Computed properties of Cs2RbK3At6 (Cm)

Cs2RbK3At6 was built from CsK2At3 (P-3m1; itself a constructed crystal) by replacing 25% of the K by Rb in an ordered pattern.

Structure relaxed by HSE06 in our DFT code. Relaxed separately: r2SCAN (our DFT code) and the machine-learned potential PET-MAD-S 1.6.

Computing times, on virtual CPUs of a shared AMD EPYC server
Method | k-points | One run
HSE06 (our DFT code) | 5×5×5 | 4.3 min on 16 CPUs
r2SCAN (our DFT code) | 5×5×5 | 4.5 min on 8 CPUs
PBE0 (VASP) | 3×3×3 | not given
PET-MAD-S 1.6 | n/a | under 1 s on 1 CPU
One run is the wall time to compute the 12-atom cell from scratch, at fixed geometry with those k-points, plus any analysis of its bands, orbitals and charges, which differs between methods.

Spin-orbit coupling splits the 6p bands of At by 2 eV or more, so the gaps, masses and densities of states of a method without it are rough.

The crystal is monoclinic, Cm (No. 8), with a = 28.000 Å, b = 5.360 Å, c = 9.287 Å, β = 109.4°. Its sites are Rb 2a (0.1718, 0, 0.505); K 2a (0.6719, 0, 0.005), 2a (0.8283, 0, 0.494), 2a (0.3303, 0, 0.998); Cs 2a (0.9975, 0, 0.996), 2a (0.5002, 0, 0.501); At 2a (0.2514, 0, 0.245), 2a (0.7533, 0, 0.759), 2a (0.4052, 0, 0.736), 2a (0.9070, 0, 0.243), 2a (0.5905, 0, 0.251), 2a (0.0926, 0, 0.766).

Property | HSE06 | r2SCAN | PET-MAD-S 1.6
Band gap (eV) | 3.87 | 3.58 | n/a
Formation energy (eV/atom) | −1.749 | −1.759 | −1.572
Volume per atom (Å³) | 54.79 | 53.83 | 55.52
Bulk modulus (GPa) | n/a | n/a | 8
Harmonic-mean electron mass (m_e) | n/a | 0.292 | n/a
Harmonic-mean hole mass (m_e) | n/a | 1.02 | n/a

In HSE06 the gap is direct in this ordered cell.

At 0 K, PBEsol in our DFT code finds no imaginary vibration at the zone centre.